Relaxed structures from a DFT study of BHOH adsorbed on W(110)

They can include metastable forms and reference structures, such as a clean host or a free molecule. Learned potentials proposed many of the starting structures, and made any amorphous part.

A slab (BH2OW64), relaxed in rev-vdW-DF2 with the first 32 atoms held:
68
Lattice="10.9878 0 0 -3.6626 10.3594 0 0 0 22.5" pbc="T T F"
W 0 0 6
W 2.747 0 6
W 5.494 0 6
W 8.241 0 6
W -0.916 2.59 6
W 1.831 2.59 6
W 4.578 2.59 6
W 7.325 2.59 6
W -1.831 5.18 6
W 0.916 5.18 6
W 3.663 5.18 6
W 6.41 5.18 6
W -2.747 7.769 6
W 0 7.769 6
W 2.747 7.769 6
W 5.494 7.769 6
W 0.916 1.295 8.243
W 3.663 1.295 8.243
W 6.41 1.295 8.243
W 9.156 1.295 8.243
W 0 3.885 8.243
W 2.747 3.885 8.243
W 5.494 3.885 8.243
W 8.241 3.885 8.243
W -0.916 6.475 8.243
W 1.831 6.475 8.243
W 4.578 6.475 8.243
W 7.325 6.475 8.243
W -1.831 9.064 8.243
W 0.916 9.064 8.243
W 3.663 9.064 8.243
W 6.41 9.064 8.243
W 0 -0.001 10.495
W 5.488 0.007 10.493
W -0.912 2.587 10.49
W 1.838 2.586 10.494
W 4.585 2.602 10.466
W 7.33 2.588 10.491
W 0.916 5.177 10.488
W 3.658 5.184 10.49
W 6.409 5.179 10.493
W 9.156 5.177 10.491
W 0 7.765 10.492
W 2.741 7.771 10.491
W 5.492 7.769 10.492
W 8.236 7.766 10.485
W -0.917 10.353 10.483
W 4.578 10.358 10.488
W 6.42 1.288 12.647
W 5.494 3.886 12.639
W 0.892 1.283 12.669
W 3.655 1.286 12.714
W 9.158 1.292 12.659
W 0.004 3.874 12.656
W 2.737 3.889 12.651
W 8.243 3.887 12.656
W -0.904 6.47 12.658
W 1.83 6.477 12.662
W 4.579 6.478 12.657
W 7.332 6.487 12.66
W -1.854 9.046 12.675
W 0.905 9.047 12.685
W 3.648 9.063 12.657
W 6.402 9.066 12.663
B -0.558 10.255 14.346
H 3.433 1.189 14.536
H -0.912 8.807 15.647
O -0.766 9.768 15.614

A slab (BH2OW64), relaxed in rev-vdW-DF2 with the first 32 atoms held:
68
Lattice="10.9878 0 0 -3.6626 10.3594 0 0 0 22.5" pbc="T T F"
W 0 0 6
W 2.747 0 6
W 5.494 0 6
W 8.241 0 6
W -0.916 2.59 6
W 1.831 2.59 6
W 4.578 2.59 6
W 7.325 2.59 6
W -1.831 5.18 6
W 0.916 5.18 6
W 3.663 5.18 6
W 6.41 5.18 6
W -2.747 7.769 6
W 0 7.769 6
W 2.747 7.769 6
W 5.494 7.769 6
W 0.916 1.295 8.243
W 3.663 1.295 8.243
W 6.41 1.295 8.243
W 9.156 1.295 8.243
W 0 3.885 8.243
W 2.747 3.885 8.243
W 5.494 3.885 8.243
W 8.241 3.885 8.243
W -0.916 6.475 8.243
W 1.831 6.475 8.243
W 4.578 6.475 8.243
W 7.325 6.475 8.243
W -1.831 9.064 8.243
W 0.916 9.064 8.243
W 3.663 9.064 8.243
W 6.41 9.064 8.243
W 0 0 10.494
W 8.237 0.004 10.489
W 1.828 2.587 10.487
W 4.577 2.586 10.493
W 7.319 2.592 10.49
W 10.069 2.59 10.491
W 0.915 5.179 10.493
W 3.66 5.171 10.485
W 6.404 5.186 10.493
W 9.155 5.178 10.487
W -2.741 7.768 10.491
W 0.003 7.766 10.489
W 2.754 7.766 10.493
W 5.501 7.781 10.466
W -0.916 10.357 10.492
W 1.831 10.357 10.487
W 7.339 6.468 12.647
W 6.41 9.067 12.64
W 0.918 1.302 12.659
W 3.673 1.284 12.655
W 6.406 1.299 12.659
W 9.154 1.298 12.656
W -0.011 3.885 12.659
W 2.721 3.862 12.68
W 5.481 3.87 12.686
W 8.225 3.885 12.657
W -0.911 6.471 12.66
W 1.811 6.464 12.665
W 4.572 6.471 12.715
W -1.83 9.064 12.658
W 0.92 9.052 12.656
W 3.653 9.069 12.65
B 3.986 5.088 14.324
H 4.391 6.355 14.545
O 3.646 4.466 15.508
H 3.33 5.058 16.215

A slab (BH2OW64), relaxed in rev-vdW-DF2 with the first 32 atoms held:
68
Lattice="10.9878 0 0 -3.6626 10.3594 0 0 0 22.5" pbc="T T F"
W 0 0 6
W 2.747 0 6
W 5.494 0 6
W 8.241 0 6
W -0.916 2.59 6
W 1.831 2.59 6
W 4.578 2.59 6
W 7.325 2.59 6
W -1.831 5.18 6
W 0.916 5.18 6
W 3.663 5.18 6
W 6.41 5.18 6
W -2.747 7.769 6
W 0 7.769 6
W 2.747 7.769 6
W 5.494 7.769 6
W 0.916 1.295 8.243
W 3.663 1.295 8.243
W 6.41 1.295 8.243
W 9.156 1.295 8.243
W 0 3.885 8.243
W 2.747 3.885 8.243
W 5.494 3.885 8.243
W 8.241 3.885 8.243
W -0.916 6.475 8.243
W 1.831 6.475 8.243
W 4.578 6.475 8.243
W 7.325 6.475 8.243
W -1.831 9.064 8.243
W 0.916 9.064 8.243
W 3.663 9.064 8.243
W 6.41 9.064 8.243
W -0.001 0.002 10.492
W 2.748 0.001 10.493
W 8.242 0.001 10.488
W 1.826 2.593 10.49
W 4.569 2.58 10.466
W 7.316 2.593 10.493
W 10.068 2.595 10.491
W -1.827 5.182 10.492
W 0.918 5.181 10.488
W 3.668 5.175 10.494
W 6.415 5.183 10.483
W -2.745 7.775 10.485
W 0.003 7.771 10.491
W 2.751 7.768 10.49
W 5.494 7.77 10.495
W 1.835 10.355 10.491
W 3.661 1.295 12.639
W 6.42 1.288 12.647
W 0.912 1.294 12.657
W 9.153 1.309 12.657
W -0.003 3.886 12.662
W 2.739 3.893 12.651
W 5.5 3.895 12.714
W 8.254 3.902 12.686
W -0.908 6.465 12.658
W 1.842 6.475 12.656
W 4.582 6.501 12.669
W 7.335 6.502 12.674
W -1.841 9.054 12.66
W 0.915 9.061 12.657
W 3.666 9.064 12.659
W 6.405 9.07 12.663
B 6.622 4.877 14.347
H 5.505 4.143 14.534
O 7.004 5.234 15.617
H 7.863 5.689 15.659

A slab (BH2OW64), relaxed in rev-vdW-DF2 with the first 32 atoms held:
68
Lattice="10.9878 0 0 -3.6626 10.3594 0 0 0 22.5" pbc="T T F"
W 0 0 6
W 2.747 0 6
W 5.494 0 6
W 8.241 0 6
W -0.916 2.59 6
W 1.831 2.59 6
W 4.578 2.59 6
W 7.325 2.59 6
W -1.831 5.18 6
W 0.916 5.18 6
W 3.663 5.18 6
W 6.41 5.18 6
W -2.747 7.769 6
W 0 7.769 6
W 2.747 7.769 6
W 5.494 7.769 6
W 0.916 1.295 8.243
W 3.663 1.295 8.243
W 6.41 1.295 8.243
W 9.156 1.295 8.243
W 0 3.885 8.243
W 2.747 3.885 8.243
W 5.494 3.885 8.243
W 8.241 3.885 8.243
W -0.916 6.475 8.243
W 1.831 6.475 8.243
W 4.578 6.475 8.243
W 7.325 6.475 8.243
W -1.831 9.064 8.243
W 0.916 9.064 8.243
W 3.663 9.064 8.243
W 6.41 9.064 8.243
W 2.747 0 10.495
W 5.496 0.005 10.485
W 8.243 0.002 10.491
W -0.912 2.586 10.491
W 1.833 2.591 10.488
W 4.578 2.592 10.492
W 7.326 2.591 10.493
W 0.907 5.183 10.493
W 3.659 5.185 10.491
W 6.404 5.183 10.49
W 9.148 5.17 10.466
W -2.741 7.765 10.494
W 0.006 7.773 10.483
W 2.751 7.772 10.492
W 5.496 7.77 10.488
W -3.658 10.357 10.49
W 0.011 3.878 12.648
W 8.239 3.885 12.639
W 0.919 1.294 12.659
W 3.658 1.302 12.663
W 6.4 1.284 12.66
W 9.155 1.292 12.656
W 2.743 3.899 12.657
W 5.491 3.884 12.657
W -0.909 6.485 12.714
W 1.844 6.491 12.685
W 4.575 6.475 12.662
W 7.318 6.482 12.651
W -1.828 9.091 12.669
W 0.926 9.092 12.674
W 3.671 9.055 12.658
W 6.42 9.065 12.656
B 0.216 7.47 14.346
H -0.894 6.728 14.535
O 0.604 7.828 15.614
H 1.461 8.287 15.647

A slab (BH2OW64), relaxed in rev-vdW-DF2 with the first 32 atoms held:
68
Lattice="10.9878 0 0 -3.6626 10.3594 0 0 0 22.5" pbc="T T F"
W 0 0 6
W 2.747 0 6
W 5.494 0 6
W 8.241 0 6
W -0.916 2.59 6
W 1.831 2.59 6
W 4.578 2.59 6
W 7.325 2.59 6
W -1.831 5.18 6
W 0.916 5.18 6
W 3.663 5.18 6
W 6.41 5.18 6
W -2.747 7.769 6
W 0 7.769 6
W 2.747 7.769 6
W 5.494 7.769 6
W 0.916 1.295 8.243
W 3.663 1.295 8.243
W 6.41 1.295 8.243
W 9.156 1.295 8.243
W 0 3.885 8.243
W 2.747 3.885 8.243
W 5.494 3.885 8.243
W 8.241 3.885 8.243
W -0.916 6.475 8.243
W 1.831 6.475 8.243
W 4.578 6.475 8.243
W 7.325 6.475 8.243
W -1.831 9.064 8.243
W 0.916 9.064 8.243
W 3.663 9.064 8.243
W 6.41 9.064 8.243
W 5.482 0.008 10.497
W 8.24 0.002 10.485
W 10.982 0.003 10.49
W -0.913 2.589 10.486
W 1.839 2.584 10.497
W 4.584 2.599 10.478
W 7.335 2.589 10.486
W 0.917 5.177 10.486
W 3.658 5.184 10.49
W 6.408 5.179 10.494
W 9.155 5.181 10.494
W -2.747 7.771 10.494
W 0.004 7.76 10.486
W 2.745 7.769 10.485
W 5.495 7.769 10.491
W -0.923 10.351 10.478
W 5.483 3.902 12.648
W -1.852 9.069 12.648
W 3.665 9.063 12.649
W 0.897 1.299 12.659
W 3.648 1.305 12.74
W 6.424 1.296 12.668
W 9.155 1.288 12.661
W -0.004 3.888 12.655
W 2.737 3.901 12.659
W 8.235 3.873 12.652
W -0.906 6.484 12.651
W 1.837 6.479 12.661
W 4.58 6.479 12.659
W 7.33 6.471 12.667
W 0.919 9.051 12.669
W 6.406 9.061 12.659
B 4.759 0.515 14.415
H 3.659 1.297 14.583
H 2.354 9.986 15.642
O 5.224 0.193 15.652
